Relaxed structures from a DFT study of a neutral Si atom on Ga's site in clean GaAs(001)-c(4×4)α

They can include metastable forms and reference structures, such as a clean host or a free molecule. Learned potentials proposed many of the starting structures, and made any amorphous part.

A slab (As59Ga50H12Si, net moment 1 μB), relaxed in r2SCAN+rVV10 with the first 28 atoms held:
122
Lattice="11.2954 0 0 0 11.2954 0 0 0 32.5" pbc="T T F"
H 3.413 0.589 6
H 9.061 0.589 6
H 5.058 2.235 6
H 10.706 2.235 6
H 0.589 3.413 6
H 6.237 3.413 6
H 3.413 6.237 6
H 9.061 6.237 6
H 5.058 7.882 6
H 10.706 7.882 6
H 0.589 9.061 6
H 6.237 9.061 6
As 4.236 1.412 6.994
As 9.883 1.412 6.994
As 1.412 4.236 6.994
As 7.06 4.236 6.994
As 4.236 7.06 6.994
As 9.883 7.06 6.994
As 1.412 9.883 6.994
As 7.06 9.883 6.994
Ga 0 0 8.406
Ga 5.648 0 8.406
Ga 2.824 2.824 8.406
Ga 8.472 2.824 8.406
Ga 0 5.648 8.406
Ga 5.648 5.648 8.406
Ga 2.824 8.472 8.406
Ga 8.472 8.472 8.406
As 1.423 1.373 9.815
As 7.071 1.373 9.82
As 4.197 4.246 9.82
As 9.845 4.246 9.815
As 1.423 7.021 9.819
As 7.07 7.021 9.814
As 4.197 9.894 9.815
As 9.845 9.895 9.82
Ga 5.61 2.785 11.201
Ga 11.258 2.786 11.194
Ga 5.61 8.432 11.191
Ga 11.258 8.434 11.202
Ga 2.749 5.573 11.268
Ga 8.396 5.573 11.258
Ga 2.749 11.221 11.26
Ga 8.398 11.222 11.268
As 4.188 1.362 12.621
As 9.842 1.371 12.622
As 4.196 7.017 12.619
As 9.833 7.012 12.618
As 1.341 4.166 12.665
As 6.995 4.174 12.664
As 1.349 9.82 12.666
As 6.99 9.811 12.661
Ga 2.776 2.759 14.052
Ga 8.431 2.771 14.053
Ga 5.59 5.607 14.056
Ga 11.223 5.597 14.052
Ga 2.788 8.414 14.053
Ga 8.423 8.406 14.053
Ga 5.581 11.239 14.052
Ga 11.239 11.256 14.056
As 7.01 1.351 15.442
As 1.358 7.003 15.442
As 1.365 1.358 15.478
As 4.179 4.186 15.453
As 9.823 4.188 15.486
As 7.011 7.005 15.481
As 4.182 9.829 15.486
As 9.826 9.832 15.453
Ga 5.596 2.759 16.846
Ga 11.246 2.773 16.894
Ga 2.753 5.59 16.855
Ga 8.41 5.597 16.91
Ga 5.603 8.416 16.901
Ga 11.252 8.422 16.85
Ga 2.768 11.24 16.902
Ga 8.417 11.246 16.859
As 9.829 1.337 18.285
As 4.195 1.374 18.289
As 6.989 4.145 18.285
As 1.371 4.192 18.296
As 4.148 6.992 18.278
As 9.862 7.023 18.288
As 1.335 9.826 18.292
As 7.02 9.859 18.296
Ga 8.421 2.748 19.697
Ga 2.772 2.769 19.713
Ga 5.511 5.514 19.664
Ga 11.264 5.609 19.716
Ga 2.75 8.419 19.696
Ga 8.487 8.484 19.683
Ga 11.224 11.227 19.73
Ga 5.606 11.266 19.716
As 6.992 6.991 20.895
As 1.358 1.357 21.097
As 9.896 4.115 21.074
As 4.114 9.897 21.074
As 7.026 1.367 21.169
As 4.144 4.144 21.208
As 1.368 7.024 21.169
As 9.852 9.852 21.227
Ga 8.375 5.579 22.255
Ga 5.581 8.377 22.253
Ga 2.741 0.026 22.6
Ga 8.559 0.139 22.647
Ga 5.499 2.627 22.616
Ga 0.028 2.742 22.598
Ga 2.627 5.498 22.617
Ga 0.14 8.56 22.646
As 9.741 6.977 23.723
As 6.977 9.741 23.724
As 6.996 4.298 23.869
As 4.299 6.996 23.866
As 4.116 1.338 24.162
As 10.041 1.313 24.192
As 1.338 4.116 24.164
As 1.313 10.04 24.194
Ga 9.179 3.497 24.614
Ga 3.498 9.178 24.614
Si 6.262 6.263 24.965
As 7.993 7.992 25.201
As 10.757 5.312 25.268
As 5.312 10.757 25.268

A slab (As59Ga50H12Si, net moment 1 μB), relaxed in r2SCAN+rVV10 with the first 28 atoms held:
122
Lattice="11.2954 0 0 0 11.2954 0 0 0 32.5" pbc="T T F"
H 3.413 0.589 6
H 9.061 0.589 6
H 5.058 2.235 6
H 10.706 2.235 6
H 0.589 3.413 6
H 6.237 3.413 6
H 3.413 6.237 6
H 9.061 6.237 6
H 5.058 7.882 6
H 10.706 7.882 6
H 0.589 9.061 6
H 6.237 9.061 6
As 4.236 1.412 6.994
As 9.883 1.412 6.994
As 1.412 4.236 6.994
As 7.06 4.236 6.994
As 4.236 7.06 6.994
As 9.883 7.06 6.994
As 1.412 9.883 6.994
As 7.06 9.883 6.994
Ga 0 0 8.406
Ga 5.648 0 8.406
Ga 2.824 2.824 8.406
Ga 8.472 2.824 8.406
Ga 0 5.648 8.406
Ga 5.648 5.648 8.406
Ga 2.824 8.472 8.406
Ga 8.472 8.472 8.406
As 1.423 1.373 9.816
As 7.071 1.373 9.819
As 4.197 4.246 9.821
As 9.845 4.246 9.815
As 1.423 7.021 9.819
As 7.07 7.021 9.814
As 4.197 9.895 9.815
As 9.845 9.895 9.82
Ga 5.611 2.784 11.201
Ga 11.257 2.786 11.194
Ga 5.609 8.433 11.192
Ga 11.259 8.434 11.201
Ga 2.748 5.574 11.268
Ga 8.397 5.573 11.258
Ga 2.749 11.221 11.26
Ga 8.397 11.222 11.268
As 4.189 1.362 12.62
As 9.841 1.372 12.622
As 4.194 7.018 12.62
As 9.835 7.011 12.617
As 1.34 4.167 12.665
As 6.997 4.172 12.663
As 1.35 9.82 12.666
As 6.989 9.812 12.661
Ga 2.776 2.759 14.05
Ga 8.423 8.405 14.049
Ga 8.433 2.771 14.057
Ga 5.59 5.605 14.052
Ga 11.224 5.598 14.055
Ga 2.786 8.415 14.057
Ga 5.581 11.24 14.054
Ga 11.239 11.256 14.054
As 7.01 1.352 15.446
As 1.358 7.005 15.448
As 9.825 9.832 15.448
As 1.365 1.358 15.474
As 4.179 4.185 15.45
As 9.825 4.19 15.49
As 7.01 7.003 15.474
As 4.182 9.83 15.489
Ga 5.593 2.761 16.847
Ga 11.252 2.773 16.894
Ga 2.759 5.59 16.855
Ga 8.406 5.601 16.909
Ga 5.604 8.41 16.899
Ga 11.246 8.425 16.853
Ga 2.765 11.242 16.902
Ga 8.418 11.241 16.858
As 9.834 1.332 18.279
As 4.192 1.375 18.291
As 1.382 4.192 18.297
As 6.984 4.153 18.284
As 4.155 6.989 18.282
As 9.848 7.032 18.291
As 1.333 9.827 18.292
As 7.023 9.847 18.293
Ga 8.418 2.744 19.675
Ga 2.782 2.775 19.728
Ga 5.518 5.52 19.683
Ga 11.261 5.613 19.694
Ga 2.749 8.415 19.691
Ga 8.476 8.484 19.709
Ga 5.601 11.25 19.701
Ga 11.23 11.231 19.734
As 6.987 6.991 20.941
As 9.897 4.114 21.038
As 1.35 1.373 21.101
As 7.023 1.353 21.134
As 4.106 9.896 21.072
As 4.158 4.152 21.235
As 1.36 7.022 21.153
As 9.857 9.859 21.24
Ga 8.409 5.544 22.259
Ga 5.535 8.374 22.289
Ga 2.736 0.04 22.589
Ga 8.539 0.147 22.639
Ga 5.526 2.602 22.605
Ga 11.289 2.775 22.583
Ga 2.611 5.513 22.619
Ga 0.153 8.557 22.646
As 9.758 6.971 23.724
As 6.98 9.749 23.733
As 7.105 4.182 23.869
As 4.205 7.011 23.927
As 1.335 4.093 24.149
As 4.126 1.341 24.154
As 10.003 1.385 24.171
As 1.292 10.073 24.186
Ga 6.41 6.364 24.63
Ga 3.476 9.22 24.62
Si 9.068 3.404 24.943
As 10.701 5.222 25.244
As 8.092 8.075 25.23
As 5.313 10.768 25.279

A slab (As59Ga50H12Si, net moment 1 μB), relaxed in r2SCAN+rVV10 with the first 28 atoms held:
122
Lattice="11.2954 0 0 0 11.2954 0 0 0 32.5" pbc="T T F"
H 3.413 0.589 6
H 9.061 0.589 6
H 5.058 2.235 6
H 10.706 2.235 6
H 0.589 3.413 6
H 6.237 3.413 6
H 3.413 6.237 6
H 9.061 6.237 6
H 5.058 7.882 6
H 10.706 7.882 6
H 0.589 9.061 6
H 6.237 9.061 6
As 4.236 1.412 6.994
As 9.883 1.412 6.994
As 1.412 4.236 6.994
As 7.06 4.236 6.994
As 4.236 7.06 6.994
As 9.883 7.06 6.994
As 1.412 9.883 6.994
As 7.06 9.883 6.994
Ga 0 0 8.406
Ga 5.648 0 8.406
Ga 2.824 2.824 8.406
Ga 8.472 2.824 8.406
Ga 0 5.648 8.406
Ga 5.648 5.648 8.406
Ga 2.824 8.472 8.406
Ga 8.472 8.472 8.406
As 1.423 1.373 9.816
As 7.071 1.373 9.818
As 4.197 4.246 9.82
As 9.844 4.247 9.816
As 1.423 7.021 9.818
As 7.071 7.02 9.815
As 4.197 9.895 9.816
As 9.845 9.895 9.819
Ga 5.609 2.784 11.2
Ga 11.257 2.786 11.193
Ga 5.61 8.431 11.191
Ga 11.259 8.435 11.2
Ga 2.748 5.573 11.266
Ga 8.396 5.573 11.263
Ga 2.749 11.221 11.262
Ga 8.397 11.222 11.266
As 4.189 1.363 12.622
As 9.841 1.371 12.62
As 4.194 7.016 12.618
As 9.837 7.014 12.62
As 1.341 4.167 12.663
As 6.993 4.17 12.665
As 1.349 9.82 12.667
As 6.99 9.812 12.66
Ga 2.775 2.761 14.052
Ga 8.429 2.765 14.055
Ga 5.585 5.603 14.054
Ga 11.227 5.599 14.053
Ga 2.788 8.414 14.054
Ga 8.426 8.412 14.052
Ga 5.581 11.237 14.053
Ga 11.238 11.258 14.055
As 7.009 1.345 15.448
As 1.365 7.003 15.448
As 1.365 1.359 15.475
As 4.173 4.186 15.459
As 9.822 4.188 15.479
As 7.011 7.003 15.468
As 4.182 9.828 15.486
As 9.825 9.84 15.458
Ga 5.588 2.751 16.845
Ga 11.257 8.429 16.846
Ga 11.246 2.777 16.886
Ga 2.757 5.592 16.873
Ga 8.406 5.596 16.897
Ga 5.606 8.408 16.892
Ga 2.768 11.243 16.901
Ga 8.415 11.246 16.878
As 4.192 1.369 18.296
As 9.828 1.359 18.291
As 6.983 4.149 18.272
As 1.358 4.192 18.304
As 4.171 6.991 18.291
As 9.855 7.024 18.27
As 1.341 9.827 18.29
As 7.017 9.835 18.301
Ga 2.771 2.778 19.716
Ga 8.398 2.76 19.697
Ga 5.51 5.485 19.682
Ga 11.258 5.636 19.708
Ga 2.768 8.427 19.695
Ga 8.499 8.472 19.688
Ga 5.602 11.245 19.715
Ga 11.22 11.229 19.716
As 7.016 6.957 20.937
As 7.031 1.347 21.14
As 1.344 1.365 21.079
As 9.851 4.174 21.101
As 1.386 7.018 21.141
As 4.138 9.874 21.092
As 4.133 4.145 21.222
As 9.845 9.858 21.209
Si 8.354 5.582 22.296
Ga 5.56 8.327 22.339
Ga 2.738 0.035 22.59
Ga 8.54 0.125 22.647
Ga 5.54 2.628 22.584
Ga 0.034 2.735 22.617
Ga 2.656 5.555 22.647
Ga 0.157 8.565 22.58
As 9.717 6.976 23.676
As 6.987 9.738 23.727
As 7.024 4.325 23.793
As 4.27 6.979 23.936
As 4.135 1.35 24.137
As 1.341 4.127 24.145
As 10.057 1.269 24.189
As 1.274 10.053 24.166
Ga 9.164 3.442 24.533
Ga 3.448 9.153 24.568
As 10.721 5.279 25.2
Ga 6.297 6.284 25.225
As 8.109 8.085 25.218
As 5.277 10.738 25.239

A slab (As59Ga50H12Si, net moment 1 μB), relaxed in r2SCAN+rVV10 with the first 28 atoms held:
122
Lattice="11.2954 0 0 0 11.2954 0 0 0 32.5" pbc="T T F"
H 3.413 0.589 6
H 9.061 0.589 6
H 5.058 2.235 6
H 10.706 2.235 6
H 0.589 3.413 6
H 6.237 3.413 6
H 3.413 6.237 6
H 9.061 6.237 6
H 5.058 7.882 6
H 10.706 7.882 6
H 0.589 9.061 6
H 6.237 9.061 6
As 4.236 1.412 6.994
As 9.883 1.412 6.994
As 1.412 4.236 6.994
As 7.06 4.236 6.994
As 4.236 7.06 6.994
As 9.883 7.06 6.994
As 1.412 9.883 6.994
As 7.06 9.883 6.994
Ga 0 0 8.406
Ga 5.648 0 8.406
Ga 2.824 2.824 8.406
Ga 8.472 2.824 8.406
Ga 0 5.648 8.406
Ga 5.648 5.648 8.406
Ga 2.824 8.472 8.406
Ga 8.472 8.472 8.406
As 1.423 1.373 9.815
As 7.07 1.374 9.82
As 4.198 4.246 9.821
As 9.845 4.247 9.815
As 1.423 7.021 9.82
As 7.07 7.021 9.813
As 4.197 9.895 9.815
As 9.845 9.894 9.82
Ga 5.61 2.785 11.204
Ga 11.258 2.785 11.193
Ga 5.61 8.432 11.191
Ga 11.258 8.434 11.203
Ga 2.749 5.573 11.267
Ga 8.396 5.574 11.258
Ga 2.748 11.221 11.26
Ga 8.397 11.222 11.267
As 4.187 1.361 12.622
As 9.842 1.371 12.62
As 4.195 7.017 12.619
As 9.833 7.012 12.619
As 1.341 4.166 12.664
As 6.997 4.175 12.666
As 1.349 9.821 12.667
As 6.99 9.811 12.66
Ga 2.774 2.758 14.052
Ga 8.436 2.772 14.054
Ga 5.591 5.609 14.055
Ga 11.224 5.596 14.052
Ga 2.787 8.414 14.054
Ga 8.423 8.408 14.052
Ga 5.579 11.235 14.052
Ga 11.238 11.257 14.057
As 7.01 1.35 15.436
As 1.357 7.003 15.442
As 1.361 1.359 15.48
As 4.178 4.186 15.451
As 9.829 4.187 15.49
As 7.01 7.009 15.48
As 4.182 9.825 15.489
As 9.826 9.833 15.454
Ga 5.598 2.759 16.837
Ga 11.253 2.777 16.907
Ga 2.754 5.591 16.853
Ga 8.414 5.603 16.904
Ga 5.601 8.412 16.912
Ga 11.249 8.419 16.853
Ga 2.761 11.235 16.899
Ga 8.413 11.248 16.855
As 9.82 1.34 18.285
As 4.194 1.375 18.277
As 6.99 4.149 18.272
As 1.383 4.203 18.31
As 4.147 6.979 18.288
As 9.857 7.02 18.292
As 1.337 9.818 18.291
As 7.023 9.862 18.298
Ga 2.785 2.762 19.714
Ga 8.435 2.782 19.69
Ga 5.531 5.511 19.67
Ga 11.262 5.615 19.728
Ga 2.748 8.408 19.705
Ga 8.475 8.474 19.689
Ga 11.213 11.217 19.715
Ga 5.58 11.254 19.704
As 6.979 6.992 20.911
As 1.343 1.365 21.061
As 7.014 1.383 21.149
As 9.894 4.131 21.09
As 4.134 9.869 21.075
As 1.373 7.015 21.176
As 9.84 9.851 21.212
As 4.165 4.133 21.254
Ga 8.342 5.571 22.28
Ga 5.554 8.326 22.315
Ga 2.746 0.034 22.522
Ga 0.032 2.735 22.592
Si 5.604 2.692 22.556
Ga 8.546 0.118 22.657
Ga 2.634 5.561 22.714
Ga 0.133 8.562 22.653
As 9.713 6.992 23.73
As 6.995 9.728 23.71
As 6.945 4.24 23.85
As 4.262 7.018 23.949
As 4.188 1.418 24
As 10.069 1.26 24.17
As 1.306 4.109 24.178
As 1.307 10.118 24.158
Ga 9.118 3.405 24.519
Ga 3.472 9.214 24.554
As 10.663 5.25 25.24
As 5.321 10.816 25.186
Ga 6.259 6.278 25.257
As 8.093 8.108 25.259

A slab (As59Ga50H12Si, net moment 1 μB), relaxed in r2SCAN+rVV10 with the first 28 atoms held:
122
Lattice="11.2954 0 0 0 11.2954 0 0 0 32.5" pbc="T T F"
H 3.413 0.589 6
H 9.061 0.589 6
H 5.058 2.235 6
H 10.706 2.235 6
H 0.589 3.413 6
H 6.237 3.413 6
H 3.413 6.237 6
H 9.061 6.237 6
H 5.058 7.882 6
H 10.706 7.882 6
H 0.589 9.061 6
H 6.237 9.061 6
As 4.236 1.412 6.994
As 9.883 1.412 6.994
As 1.412 4.236 6.994
As 7.06 4.236 6.994
As 4.236 7.06 6.994
As 9.883 7.06 6.994
As 1.412 9.883 6.994
As 7.06 9.883 6.994
Ga 0 0 8.406
Ga 5.648 0 8.406
Ga 2.824 2.824 8.406
Ga 8.472 2.824 8.406
Ga 0 5.648 8.406
Ga 5.648 5.648 8.406
Ga 2.824 8.472 8.406
Ga 8.472 8.472 8.406
As 1.424 1.372 9.816
As 7.071 1.373 9.819
As 4.197 4.246 9.82
As 9.845 4.246 9.816
As 1.423 7.021 9.819
As 7.07 7.021 9.815
As 4.196 9.895 9.816
As 9.845 9.894 9.819
Ga 5.611 2.786 11.2
Ga 11.258 2.785 11.194
Ga 5.609 8.433 11.192
Ga 11.257 8.433 11.2
Ga 2.748 5.573 11.266
Ga 8.396 5.573 11.26
Ga 2.75 11.221 11.263
Ga 8.398 11.222 11.267
As 4.191 1.364 12.621
As 9.842 1.37 12.621
As 4.193 7.017 12.619
As 9.834 7.012 12.618
As 1.341 4.167 12.664
As 6.995 4.172 12.666
As 1.347 9.818 12.666
As 6.99 9.813 12.66
Ga 2.779 2.762 14.051
Ga 8.434 2.769 14.054
Ga 5.588 5.608 14.054
Ga 11.223 5.595 14.052
Ga 2.783 8.411 14.055
Ga 8.422 8.408 14.051
Ga 5.585 11.243 14.053
Ga 11.237 11.253 14.056
As 7.018 1.35 15.449
As 1.356 6.998 15.449
As 1.366 1.359 15.47
As 4.179 4.189 15.457
As 9.824 4.188 15.486
As 7.01 7.005 15.475
As 4.18 9.832 15.479
As 9.822 9.832 15.457
Ga 5.608 2.769 16.844
Ga 11.251 2.772 16.888
Ga 2.752 5.587 16.867
Ga 8.406 5.597 16.907
Ga 5.598 8.417 16.89
Ga 11.239 8.411 16.852
Ga 2.769 11.245 16.893
Ga 8.421 11.244 16.875
As 9.841 1.346 18.293
As 4.201 1.38 18.277
As 1.367 4.183 18.307
As 6.994 4.154 18.291
As 4.155 6.998 18.278
As 9.847 7.016 18.296
As 1.335 9.824 18.275
As 7.01 9.848 18.298
Ga 2.813 2.789 19.713
Ga 8.437 2.766 19.704
Ga 5.513 5.523 19.674
Ga 11.246 5.595 19.723
Ga 2.727 8.406 19.682
Ga 8.457 8.463 19.697
Ga 11.221 11.201 19.719
Ga 5.622 11.292 19.703
As 6.973 6.983 20.939
As 1.396 1.336 21.089
As 7.038 1.375 21.148
As 9.899 4.116 21.111
As 1.362 7.011 21.145
As 4.132 9.882 21.058
As 4.142 4.178 21.222
As 9.821 9.857 21.207
Ga 8.335 5.553 22.336
Ga 5.563 8.328 22.359
Si 2.772 11.271 22.467
Ga 8.546 0.146 22.65
Ga 0.05 2.728 22.63
Ga 5.566 2.689 22.589
Ga 0.096 8.534 22.579
Ga 2.639 5.56 22.655
As 9.735 7.004 23.74
As 6.997 9.752 23.732
As 4.057 1.292 23.987
As 6.968 4.271 23.951
As 4.273 6.969 23.963
As 1.36 10.121 24
As 10.062 1.28 24.19
As 1.347 4.129 24.164
Ga 3.493 9.149 24.536
Ga 9.142 3.45 24.573
As 10.73 5.278 25.246
As 5.255 10.782 25.194
Ga 6.311 6.302 25.285
As 8.116 8.135 25.269

A slab (As59Ga50H12Si, net moment 1 μB), relaxed in r2SCAN+rVV10 with the first 28 atoms held:
122
Lattice="11.2954 0 0 0 11.2954 0 0 0 32.5" pbc="T T F"
H 3.413 0.589 6
H 9.061 0.589 6
H 5.058 2.235 6
H 10.706 2.235 6
H 0.589 3.413 6
H 6.237 3.413 6
H 3.413 6.237 6
H 9.061 6.237 6
H 5.058 7.882 6
H 10.706 7.882 6
H 0.589 9.061 6
H 6.237 9.061 6
As 4.236 1.412 6.994
As 9.883 1.412 6.994
As 1.412 4.236 6.994
As 7.06 4.236 6.994
As 4.236 7.06 6.994
As 9.883 7.06 6.994
As 1.412 9.883 6.994
As 7.06 9.883 6.994
Ga 0 0 8.406
Ga 5.648 0 8.406
Ga 2.824 2.824 8.406
Ga 8.472 2.824 8.406
Ga 0 5.648 8.406
Ga 5.648 5.648 8.406
Ga 2.824 8.472 8.406
Ga 8.472 8.472 8.406
As 1.423 1.373 9.816
As 7.071 1.373 9.818
As 4.196 4.245 9.822
As 9.845 4.247 9.814
As 1.423 7.021 9.818
As 7.072 7.022 9.816
As 4.197 9.895 9.814
As 9.845 9.894 9.821
Ga 5.608 2.781 11.201
Ga 11.256 2.786 11.194
Ga 5.611 8.436 11.193
Ga 11.26 8.433 11.201
Ga 2.745 5.572 11.267
Ga 8.4 5.575 11.259
Ga 2.749 11.219 11.261
Ga 8.397 11.224 11.267
As 4.19 1.356 12.624
As 9.841 1.372 12.621
As 4.193 7.018 12.613
As 9.841 7.011 12.621
As 1.334 4.168 12.668
As 6.996 4.171 12.658
As 1.35 9.819 12.666
As 6.989 9.819 12.665
Ga 2.77 2.753 14.045
Ga 5.589 5.606 14.042
Ga 8.431 8.414 14.045
Ga 8.429 2.772 14.052
Ga 11.224 5.598 14.069
Ga 2.789 8.412 14.052
Ga 5.581 11.24 14.069
Ga 11.239 11.256 14.054
As 4.177 4.184 15.438
As 1.363 1.356 15.474
As 7.011 1.365 15.456
As 9.809 4.187 15.495
As 1.372 7.004 15.456
As 7.012 7.005 15.458
As 4.181 9.815 15.495
As 9.828 9.835 15.452
Ga 5.568 2.763 16.85
Ga 11.243 2.77 16.891
Ga 2.757 5.563 16.859
Ga 8.405 5.624 16.907
Ga 5.63 8.41 16.898
Ga 11.253 8.424 16.854
Ga 2.765 11.237 16.9
Ga 8.418 11.247 16.863
As 4.197 1.363 18.285
As 9.818 1.352 18.279
As 1.36 4.194 18.292
As 6.956 4.181 18.31
As 4.184 6.958 18.304
As 9.859 7.021 18.284
As 1.349 9.815 18.286
As 7.019 9.856 18.292
Ga 2.79 2.787 19.687
Ga 8.428 2.756 19.732
Si 5.529 5.53 19.67
Ga 11.256 5.612 19.724
Ga 2.759 8.425 19.732
Ga 8.473 8.469 19.676
Ga 11.221 11.224 19.72
Ga 5.609 11.259 19.724
As 6.949 6.948 20.902
As 1.371 1.369 21.057
As 7.031 1.359 21.149
As 9.888 4.138 21.086
As 1.36 7.03 21.149
As 4.137 9.889 21.086
As 4.192 4.193 21.167
As 9.84 9.841 21.207
Ga 8.325 5.53 22.328
Ga 5.532 8.327 22.325
Ga 2.734 0.038 22.574
Ga 8.549 0.122 22.642
Ga 0.04 2.735 22.572
Ga 5.6 2.673 22.636
Ga 2.673 5.599 22.636
Ga 0.123 8.549 22.642
As 9.719 7.003 23.7
As 7.004 9.719 23.701
As 6.986 4.283 23.953
As 4.285 6.986 23.95
As 4.121 1.364 24.096
As 1.364 4.12 24.097
As 10.08 1.281 24.153
As 1.281 10.078 24.155
Ga 9.165 3.447 24.549
Ga 3.448 9.164 24.549
As 10.757 5.286 25.187
As 8.132 8.131 25.249
As 5.286 10.757 25.188
Ga 6.31 6.311 25.293

A slab (As59Ga50H12Si, net moment 1 μB), relaxed in r2SCAN+rVV10 with the first 28 atoms held:
122
Lattice="11.2954 0 0 0 11.2954 0 0 0 32.5" pbc="T T F"
H 3.413 0.589 6
H 9.061 0.589 6
H 5.058 2.235 6
H 10.706 2.235 6
H 0.589 3.413 6
H 6.237 3.413 6
H 3.413 6.237 6
H 9.061 6.237 6
H 5.058 7.882 6
H 10.706 7.882 6
H 0.589 9.061 6
H 6.237 9.061 6
As 4.236 1.412 6.994
As 9.883 1.412 6.994
As 1.412 4.236 6.994
As 7.06 4.236 6.994
As 4.236 7.06 6.994
As 9.883 7.06 6.994
As 1.412 9.883 6.994
As 7.06 9.883 6.994
Ga 0 0 8.406
Ga 5.648 0 8.406
Ga 2.824 2.824 8.406
Ga 8.472 2.824 8.406
Ga 0 5.648 8.406
Ga 5.648 5.648 8.406
Ga 2.824 8.472 8.406
Ga 8.472 8.472 8.406
As 1.423 1.373 9.814
As 7.069 1.372 9.82
As 4.197 4.246 9.819
As 9.846 4.248 9.817
As 1.423 7.021 9.82
As 7.071 7.021 9.813
As 4.197 9.894 9.817
As 9.844 9.895 9.819
Ga 5.606 2.783 11.202
Ga 11.261 2.787 11.194
Ga 5.61 8.43 11.192
Ga 11.258 8.436 11.201
Ga 2.75 5.573 11.267
Ga 8.397 5.577 11.259
Ga 2.747 11.222 11.26
Ga 8.395 11.218 11.268
As 4.182 1.363 12.624
As 9.842 1.37 12.615
As 4.195 7.016 12.62
As 9.833 7.018 12.621
As 1.347 4.166 12.667
As 6.995 4.173 12.658
As 1.348 9.821 12.666
As 6.99 9.806 12.665
Ga 8.433 2.769 14.043
Ga 11.23 5.604 14.046
Ga 5.573 11.232 14.047
Ga 2.777 2.76 14.067
Ga 5.592 5.603 14.052
Ga 2.787 8.416 14.052
Ga 8.424 8.407 14.068
Ga 11.236 11.259 14.053
As 7.009 1.349 15.427
As 1.359 7.006 15.442
As 1.351 1.358 15.486
As 4.192 4.187 15.465
As 9.826 4.189 15.47
As 7.01 6.99 15.486
As 4.179 9.827 15.486
As 9.827 9.847 15.464
Ga 5.598 2.732 16.847
Ga 11.249 2.802 16.894
Ga 2.758 5.596 16.856
Ga 8.437 5.596 16.907
Ga 5.599 8.405 16.898
Ga 11.253 8.426 16.852
Ga 2.762 11.24 16.902
Ga 8.387 11.245 16.864
As 4.187 1.374 18.286
As 9.799 1.371 18.306
As 7.017 4.122 18.305
As 1.381 4.196 18.296
As 4.162 6.98 18.278
As 9.855 7.03 18.285
As 1.328 9.833 18.288
As 7.019 9.838 18.29
Ga 2.787 2.785 19.726
Si 8.422 2.757 19.681
Ga 5.509 5.513 19.711
Ga 11.255 5.608 19.696
Ga 2.757 8.42 19.7
Ga 8.474 8.469 19.704
Ga 5.606 11.258 19.688
Ga 11.219 11.218 19.756
As 6.981 6.988 20.924
As 9.835 4.099 21.038
As 1.368 1.356 21.07
As 7.066 1.401 21.097
As 1.362 7.015 21.145
As 4.141 9.889 21.073
As 4.145 4.152 21.233
As 9.848 9.835 21.224
Ga 8.307 5.554 22.323
Ga 5.552 8.339 22.317
Ga 2.752 0.023 22.574
Ga 8.563 0.131 22.64
Ga 0.014 2.703 22.57
Ga 5.589 2.692 22.631
Ga 2.656 5.571 22.649
Ga 0.143 8.535 22.647
As 9.748 6.974 23.704
As 6.988 9.751 23.701
As 6.99 4.284 23.95
As 4.281 6.991 23.932
As 4.162 1.337 24.087
As 1.306 4.12 24.088
As 10.064 1.285 24.172
As 1.296 10.07 24.158
Ga 9.156 3.456 24.585
Ga 3.464 9.162 24.568
As 10.748 5.283 25.238
As 8.14 8.133 25.212
As 5.297 10.753 25.227
Ga 6.309 6.327 25.254
